Relaxed structures: In0.0625Al0.1875Ga0.75N/GaN on GaN(0001)

Each layer is strained to the substrate's lattice, and an alloy is one quasirandom cell.

A superlattice of the two layers (Al5Ga41In2N48), relaxed in r2SCAN:
96
Lattice="6.364 0 0 -3.182 5.5114 0 0 0 31.0994" pbc="T T T"
N 1.724 0.887 0.631
N 4.644 0.886 0.635
N 0.003 3.789 0.605
N 3.183 3.632 0.68
In 0.003 1.838 1.322
Al 3.183 1.831 1.301
Ga -1.586 4.599 1.3
Ga 1.589 4.597 1.305
N 3.181 1.878 3.221
N -1.622 4.577 3.268
N 1.624 4.575 3.278
N 0.004 1.843 3.431
Ga 1.615 0.912 3.934
Ga 4.752 0.916 3.924
Ga -0.002 3.7 3.944
Al 3.186 3.672 3.879
N 3.22 3.694 5.785
N 1.602 0.876 5.883
N 4.763 0.916 5.863
N -0.034 3.705 5.893
Ga 0.001 1.836 6.48
Ga 3.181 1.854 6.475
Al -1.604 4.588 6.47
Ga 1.607 4.586 6.474
N -0.003 1.834 8.447
N 3.179 1.851 8.411
N -1.611 4.587 8.36
N 1.604 4.588 8.416
Ga 1.606 0.902 9.041
Ga -0.01 3.697 9.024
Ga 4.751 0.911 9.051
Ga 3.185 3.674 9.075
N 1.72 0.883 10.983
N 4.64 0.887 10.99
N 3.181 3.635 11.042
N -0.006 3.792 10.956
In -0.001 1.839 11.672
Al 3.179 1.83 11.655
Ga -1.589 4.6 11.664
Ga 1.583 4.599 11.659
N 3.178 1.878 13.573
N -1.626 4.577 13.633
N 1.621 4.576 13.63
N -0.002 1.841 13.78
Al 3.179 3.669 14.234
Ga 1.612 0.915 14.286
Ga 4.747 0.915 14.283
Ga -0.002 3.697 14.296
N 3.18 3.671 16.141
N 1.601 0.915 16.23
N 4.759 0.915 16.228
N -0.002 3.686 16.237
Ga -0.002 1.836 16.839
Ga -1.604 4.587 16.849
Ga 1.601 4.587 16.849
Ga 3.181 1.849 16.854
N -0.001 1.835 18.794
N 3.182 1.842 18.803
N -1.598 4.589 18.799
N 1.596 4.589 18.799
Ga 1.589 0.918 19.433
Ga 4.774 0.918 19.433
Ga 0 3.672 19.43
Ga 3.182 3.674 19.448
N 1.592 0.916 21.385
N 4.774 0.916 21.386
N 0.001 3.672 21.384
N 3.183 3.672 21.396
Ga 0.001 1.835 22.023
Ga 3.183 1.833 22.026
Ga -1.588 4.591 22.026
Ga 1.59 4.591 22.026
N 0.002 1.835 23.975
N 3.184 1.833 23.977
N -1.587 4.591 23.977
N 1.591 4.591 23.977
Ga 1.591 0.917 24.615
Ga 4.776 0.917 24.615
Ga 0.002 3.67 24.618
Ga 3.184 3.672 24.609
N 1.591 0.917 26.568
N 4.778 0.917 26.567
N 0.002 3.67 26.572
N 3.184 3.672 26.556
Ga 0.002 1.833 27.218
Ga 3.184 1.839 27.195
Ga -1.594 4.59 27.2
Ga 1.598 4.59 27.2
N 3.185 1.843 29.139
N -1.599 4.589 29.148
N 1.603 4.59 29.148
N 0.002 1.832 29.183
Ga 1.613 0.91 29.79
Ga 4.755 0.909 29.792
Ga 0.003 3.692 29.776
Ga 3.184 3.668 29.808

A superlattice of the two layers (Al5Ga42InN48), relaxed in r2SCAN:
96
Lattice="6.364 0 0 -3.182 5.5114 0 0 0 31.0994" pbc="T T T"
N 0.005 1.838 0.664
N 3.182 1.878 0.686
N -1.623 4.571 0.676
N 1.628 4.569 0.686
Ga 1.593 0.914 1.304
Ga 4.776 0.918 1.295
Ga -0.001 3.675 1.306
Al 3.188 3.676 1.297
N 4.778 0.92 3.243
N 3.221 3.697 3.195
N 1.592 0.88 3.262
N -0.032 3.693 3.266
Ga 0.004 1.837 3.889
Ga 3.184 1.85 3.857
Al -1.599 4.589 3.857
Ga 1.605 4.588 3.862
N 3.182 1.85 5.803
N -1.604 4.591 5.754
N 1.604 4.591 5.812
N 0 1.836 5.854
Ga 1.611 0.904 6.443
Ga -0.007 3.7 6.43
Ga 4.752 0.912 6.457
Ga 3.188 3.676 6.47
N 1.722 0.886 8.39
N 4.642 0.889 8.402
N 3.183 3.637 8.444
N -0.004 3.794 8.365
In 0.003 1.841 9.089
Al 3.18 1.834 9.067
Ga -1.589 4.602 9.072
Ga 1.586 4.6 9.07
N 3.177 1.882 10.992
N -1.626 4.58 11.043
N 1.622 4.577 11.049
N 0.002 1.845 11.202
Ga 1.613 0.914 11.71
Ga 4.748 0.918 11.698
Ga -0.005 3.703 11.718
Al 3.183 3.674 11.66
N 4.759 0.917 13.641
N 3.218 3.695 13.575
N 1.602 0.877 13.663
N -0.036 3.709 13.668
Ga -0.001 1.84 14.251
Ga 3.179 1.852 14.267
Al -1.601 4.591 14.259
Ga 1.6 4.589 14.261
N -0.002 1.837 16.207
N 3.179 1.844 16.215
N -1.6 4.591 16.156
N 1.594 4.591 16.212
Ga 1.587 0.911 16.836
Ga 4.772 0.919 16.844
Ga -0.009 3.678 16.834
Ga 3.186 3.679 16.85
N 1.589 0.914 18.792
N 4.771 0.917 18.798
N -0.005 3.675 18.791
N 3.183 3.674 18.801
Ga -0.001 1.836 19.432
Ga 3.179 1.835 19.434
Ga -1.592 4.592 19.44
Ga 1.588 4.591 19.434
N 0 1.834 21.388
N 3.181 1.833 21.389
N -1.591 4.59 21.393
N 1.59 4.589 21.39
Ga 1.59 0.916 22.031
Ga 4.773 0.915 22.028
Ga 0 3.67 22.031
Ga 3.181 3.67 22.03
N 1.591 0.915 23.985
N 4.774 0.915 23.984
N 0.001 3.669 23.986
N 3.182 3.67 23.985
Ga 0 1.833 24.627
Ga 3.183 1.833 24.624
Ga -1.59 4.589 24.624
Ga 1.592 4.589 24.624
N 0.001 1.833 26.584
N 3.184 1.832 26.58
N -1.589 4.589 26.58
N 1.592 4.59 26.58
Ga 1.594 0.914 27.222
Ga 4.773 0.914 27.224
Ga 0.002 3.672 27.221
Ga 3.183 3.67 27.218
N 1.596 0.915 29.179
N 4.773 0.915 29.183
N 0.003 3.674 29.178
N 3.184 3.671 29.17
Ga 0.004 1.836 29.812
Ga 3.183 1.839 29.823
Ga -1.591 4.589 29.818
Ga 1.596 4.587 29.823
